Relaxed structures: I41md TaP(103) on R-3m KSmS2(10-14)

6 cells of TaP(103) on 4 of KSmS2(10-14), with [010] along [3-2-1-1]; the film is strained by −0.1% and −4.6% in the plane and +2.0% along its normal. The learned potential PET-MAD placed the film on the substrate, for up to three pairs of terminations. DFT then relaxed up to 6 Å on each side of the interface, with the rest of the substrate held and the rest of the film rigid, and the same atoms of each slab alone.

The interface (28 K, 60 P, 56 S, 28 Sm and 60 Ta atoms), relaxed in r2SCAN+rVV10:
232
Lattice="4.1143 8.6984 0 -12.343 8.6984 0 0 0 44.8" pbc="T T F"
K -4.11 5.795 6.606
K 0.004 5.795 6.606
S -10.284 8.332 6.583
S -6.169 8.332 6.583
S -2.055 8.332 6.583
S 2.059 8.332 6.583
K -8.225 14.493 6.606
K -4.11 14.493 6.606
S -2.057 3.274 6.929
S -10.286 11.972 6.929
S -6.171 11.972 6.929
S -2.057 11.972 6.929
Sm 0 1.358 6.955
Sm -8.228 10.056 6.955
Sm -4.114 10.056 6.955
Sm 0 10.056 6.955
S -0.001 1.486 9.587
S -8.229 10.185 9.587
S -4.115 10.185 9.587
S -0.001 10.185 9.587
Sm -2.058 3.388 9.67
K -10.286 7.685 9.66
K -6.171 7.685 9.66
K -2.057 7.685 9.66
K 2.057 7.685 9.66
Sm -10.287 12.086 9.67
Sm -6.172 12.086 9.67
Sm -2.058 12.086 9.67
S -4.116 5.24 9.851
S -0.002 5.24 9.851
S -8.23 13.938 9.851
S -4.116 13.938 9.851
S -2.057 3.343 12.433
S -10.286 12.041 12.433
S -6.171 12.041 12.433
S -2.057 12.041 12.433
K 0 0.914 12.599
Sm -4.114 5.263 12.599
Sm 0 5.263 12.599
K -8.229 9.612 12.599
K -4.114 9.612 12.599
K 0 9.612 12.599
Sm -8.229 13.962 12.599
Sm -4.114 13.962 12.599
S -6.171 7.184 12.765
S -2.057 7.184 12.765
S 2.057 7.184 12.765
S -6.171 15.882 12.765
S -4.114 5.289 15.418
S 0 5.289 15.418
S -8.229 13.987 15.418
S -4.114 13.987 15.418
K -2.057 2.86 15.584
Sm -6.171 7.209 15.584
Sm -2.057 7.209 15.584
Sm 2.057 7.209 15.584
K -10.286 11.559 15.584
K -6.171 11.559 15.584
K -2.057 11.559 15.584
Sm -6.172 15.908 15.584
S 0 0.431 15.75
S -8.229 9.13 15.75
S -4.114 9.13 15.75
S 0 9.13 15.75
S -6.172 7.235 18.403
S -2.057 7.235 18.403
S 2.057 7.235 18.403
S -6.171 15.933 18.403
Sm 0 0.457 18.569
K -4.114 4.806 18.569
K 0 4.806 18.569
Sm -8.229 9.155 18.569
Sm -4.114 9.155 18.569
Sm 0 9.155 18.569
K -8.229 13.505 18.569
K -4.114 13.505 18.569
S -2.057 2.377 18.734
S -10.286 11.076 18.734
S -6.171 11.076 18.734
S -2.057 11.076 18.734
S 0.03 0.508 21.412
S -8.241 9.183 21.36
S -4.1 9.21 21.409
S 0.013 9.196 21.388
K -6.154 6.746 21.466
K 2.111 6.765 21.524
Sm -10.228 11.14 21.546
Sm -2.045 2.416 21.551
S 0.01 4.36 21.633
K -2.058 6.804 21.606
Sm -6.189 11.138 21.581
Sm -2.054 11.12 21.553
K -6.179 15.446 21.584
S -4.075 4.35 21.732
S -4.134 13.031 21.794
S -8.206 13.062 21.923
S -2.048 2.584 24.335
S -10.299 11.097 24.334
S -6.289 11.087 24.317
Sm 0.083 4.362 24.367
S -6.115 6.205 24.416
K -8.199 8.643 24.397
S -1.941 11.106 24.351
Sm -4.158 4.409 24.531
K 0.128 8.775 24.497
S 2.156 6.228 24.605
K -12.235 8.655 24.642
Sm -3.993 12.901 24.619
K -4.095 8.704 24.719
Sm -8.317 12.888 24.948
S -1.821 6.253 25.162
S -5.891 14.804 25.626
P 1.237 6.85 27.077
P -4.897 11.242 27.115
P -0.17 3.934 27.213
P -6.411 8.31 27.152
P 2.569 9.694 27.181
P -3.481 14.039 27.252
Ta -1.094 6.173 27.621
P -4.715 4.069 27.699
P -9.524 11.315 27.731
P -3.413 7.041 27.849
Ta -8.64 7.485 27.822
P -10.915 8.473 27.77
P -1.925 9.81 27.768
Ta -5.849 13.368 27.803
P -8.225 14.193 27.767
Ta -2.411 3.133 27.863
Ta -7.18 10.497 27.883
Ta 0.371 8.936 27.978
Ta 0.487 1.905 28.492
Ta 1.834 4.809 28.459
Ta -5.664 6.276 28.487
Ta 3.233 7.693 28.478
Ta -4.346 9.194 28.471
Ta -2.891 12.006 28.475
P -2.051 4.804 29.638
P -0.73 7.636 29.712
P -8.245 9.124 29.669
P 0.677 10.592 29.741
P -6.863 12.055 29.714
P -5.499 14.917 29.703
Ta -4.396 4.064 30.278
Ta -3.043 6.953 30.333
Ta -10.576 8.405 30.303
Ta -1.667 9.841 30.325
Ta -9.198 11.302 30.29
Ta -7.843 14.205 30.303
P -0.547 0.6 30.369
P 0.843 3.511 30.369
P -6.704 4.953 30.367
P 2.185 6.397 30.357
P -5.343 7.869 30.367
P -3.969 10.756 30.368
Ta -1.491 2.791 30.996
Ta -0.134 5.67 31.029
Ta -7.67 7.131 30.997
Ta 1.234 8.571 31.004
Ta -6.302 10.038 31.002
Ta -4.917 12.928 31.019
P -4.056 5.633 32.225
P -2.688 8.539 32.238
P -10.224 9.988 32.219
P -1.308 11.441 32.219
P -8.853 12.887 32.218
P -7.484 15.786 32.222
Ta -0.211 0.56 32.876
Ta 1.16 3.459 32.876
P -1.153 4.387 32.908
Ta -6.383 4.909 32.876
Ta 2.532 6.359 32.876
P 0.218 7.286 32.908
Ta -5.011 7.808 32.876
P -7.325 8.736 32.908
P 1.589 10.186 32.908
Ta -3.64 10.708 32.876
P -5.954 11.636 32.908
P -4.582 14.535 32.908
Ta -3.48 3.642 33.553
Ta -2.108 6.541 33.553
Ta -9.651 7.991 33.553
Ta -0.737 9.441 33.553
Ta -8.28 10.89 33.553
Ta -6.908 13.79 33.553
P 0.152 2.143 34.785
P 1.524 5.042 34.785
P -6.019 6.492 34.785
P 2.895 7.942 34.785
P -4.648 9.391 34.785
P -3.276 12.291 34.785
Ta -0.839 4.328 35.39
P -3.19 5.262 35.425
Ta 0.533 7.227 35.39
P -1.819 8.162 35.425
Ta -7.01 8.677 35.39
P -9.362 9.611 35.425
Ta 1.904 10.127 35.39
P -0.447 11.061 35.425
Ta -5.639 11.576 35.39
P -7.99 12.511 35.425
Ta -4.267 14.476 35.39
P -6.619 15.41 35.425
Ta -5.518 4.521 36.252
Ta -4.147 7.421 36.252
Ta -11.69 8.87 36.252
Ta -2.775 10.32 36.252
Ta -10.318 11.77 36.252
Ta -8.947 14.669 36.252
P -1.901 3.04 37.297
P -0.53 5.94 37.297
P -8.073 7.389 37.297
P 0.842 8.839 37.297
P -6.701 10.289 37.297
P -5.33 13.188 37.297
Ta -2.802 5.197 37.801
Ta -1.431 8.097 37.801
Ta -8.974 9.547 37.801
Ta -0.059 10.996 37.801
Ta -7.602 12.446 37.801
Ta -6.231 15.346 37.801
Ta -1.182 0.956 38.238
Ta 0.19 3.856 38.238
Ta -7.354 5.305 38.238
Ta 1.561 6.755 38.238
Ta -5.982 8.205 38.238
Ta -4.611 11.104 38.238
P -4.988 5.969 38.432
P -3.617 8.868 38.432
P -11.16 10.318 38.432
P -2.245 11.768 38.432
P -9.788 13.218 38.432
P -8.417 16.117 38.432

The strained slab of I41md TaP(103) alone (60 P and 60 Ta atoms), relaxed in r2SCAN+rVV10:
120
Lattice="4.1143 8.6984 0 -12.343 8.6984 0 0 0 25.6" pbc="T T F"
P -1.503 1.198 7.122
P -0.132 4.097 7.122
P -7.675 5.547 7.122
P 1.239 6.996 7.122
P -6.303 8.446 7.122
P -4.932 11.346 7.122
P -4.641 4.183 7.773
P -3.27 7.083 7.773
P -10.813 8.532 7.773
P -1.898 9.982 7.773
P -9.441 11.432 7.773
P -8.07 14.331 7.773
Ta -2.327 3.327 7.967
Ta -0.956 6.227 7.967
Ta -8.499 7.677 7.967
Ta 0.416 9.126 7.967
Ta -7.127 10.576 7.967
Ta -5.756 13.475 7.967
Ta 0.553 2.034 8.44
Ta 1.924 4.934 8.44
Ta -5.619 6.384 8.44
Ta 3.295 7.833 8.44
Ta -4.247 9.283 8.44
Ta -2.876 12.183 8.44
P -2.009 4.926 9.782
P -0.637 7.826 9.782
P -8.18 9.275 9.782
P 0.734 10.725 9.782
P -6.809 12.175 9.782
P -5.437 15.074 9.782
P -0.473 0.735 10.349
P 0.899 3.634 10.349
Ta -4.345 4.195 10.334
P -6.644 5.084 10.349
P 2.27 6.534 10.349
Ta -2.974 7.095 10.334
P -5.273 7.984 10.349
Ta -10.516 8.545 10.334
Ta -1.602 9.994 10.334
P -3.901 10.883 10.349
Ta -9.145 11.444 10.334
Ta -7.774 14.344 10.334
Ta -1.418 2.909 11.028
Ta -0.047 5.808 11.028
Ta -7.59 7.258 11.028
Ta 1.325 8.707 11.028
Ta -6.218 10.157 11.028
Ta -4.847 13.057 11.028
P -3.989 5.775 12.246
P -2.618 8.674 12.246
P -10.161 10.124 12.246
P -1.246 11.573 12.246
P -8.789 13.023 12.246
P -7.418 15.923 12.246
Ta -0.141 0.693 12.889
Ta 1.231 3.592 12.889
P -1.083 4.519 12.921
Ta -6.312 5.042 12.889
Ta 2.602 6.492 12.889
P 0.288 7.419 12.921
Ta -4.941 7.941 12.889
P -7.255 8.869 12.921
P 1.66 10.318 12.921
Ta -3.57 10.841 12.889
P -5.883 11.768 12.921
P -4.512 14.668 12.921
Ta -3.409 3.774 13.566
Ta -2.038 6.674 13.566
Ta -9.581 8.124 13.566
Ta -0.666 9.573 13.566
Ta -8.209 11.023 13.566
Ta -6.838 13.922 13.566
P 0.223 2.276 14.798
P 1.594 5.175 14.798
P -5.949 6.625 14.798
P 2.966 8.074 14.798
P -4.577 9.524 14.798
P -3.206 12.424 14.798
Ta -2.14 1.561 15.403
Ta -0.768 4.46 15.403
P -3.12 5.395 15.438
Ta -8.311 5.91 15.403
Ta 0.603 7.36 15.403
P -1.748 8.294 15.438
Ta -6.94 8.81 15.403
P -9.291 9.744 15.438
P -0.377 11.194 15.438
Ta -5.568 11.709 15.403
P -7.92 12.643 15.438
P -6.548 15.543 15.438
Ta -5.448 4.654 16.265
Ta -4.076 7.553 16.265
Ta -11.619 9.003 16.265
Ta -2.705 10.453 16.265
Ta -10.248 11.902 16.265
Ta -8.876 14.802 16.265
P -1.831 3.173 17.31
P -0.459 6.072 17.31
P -8.002 7.522 17.31
P 0.912 8.972 17.31
P -6.631 10.422 17.31
P -5.259 13.321 17.31
Ta -2.732 5.33 17.814
Ta -1.36 8.23 17.814
Ta -8.903 9.679 17.814
Ta 0.011 11.129 17.814
Ta -7.532 12.579 17.814
Ta -6.16 15.478 17.814
Ta -1.112 1.089 18.251
Ta 0.26 3.988 18.251
Ta -7.283 5.438 18.251
Ta 1.631 6.888 18.251
Ta -5.912 8.337 18.251
Ta -4.54 11.237 18.251
P -4.918 6.102 18.445
P -3.546 9.001 18.445
P -11.089 10.451 18.445
P -2.175 11.901 18.445
P -9.718 13.35 18.445
P -8.346 16.25 18.445
